Relaxed structures from a DFT study of gaseous HfCl(NH3); name: amminechlorohafnium

They can include metastable forms and fragments. An ion may have rearranged or come apart. Learned potentials proposed many of the starting structures.

The neutral form of HfCl(NH3) (1 Cl, 3 H, 1 Hf and 1 N atoms, doublet), relaxed in ωB97X-D3(BJ):
6
pbc="F F F"
Hf -0.473 -0.57 1.115
Cl -1.449 -1.594 2.985
N 0.382 0.427 -0.805
H -0.239 0.261 -1.596
H 1.301 0.043 -1.028
H 0.477 1.434 -0.671

The cation of HfCl(NH3) (1 Cl, 3 H, 1 Hf and 1 N atoms, charge +1, singlet), relaxed in ωB97X-D3(BJ):
6
pbc="F F F"
Hf -0.418 -1.054 0.838
Cl -1.2 -1.748 2.838
N 0.31 0.501 -0.72
H -0.176 0.425 -1.617
H 1.308 0.411 -0.929
H 0.176 1.465 -0.41

The anion of HfCl(NH3) (1 Cl, 3 H, 1 Hf and 1 N atoms, charge -1, triplet), relaxed in ωB97X-D3(BJ):
6
pbc="F F F"
Hf -0.489 -0.577 1.118
Cl -1.462 -1.605 3.035
N 0.369 0.41 -0.781
H -0.209 0.282 -1.624
H 1.3 0.059 -1.047
H 0.491 1.43 -0.7
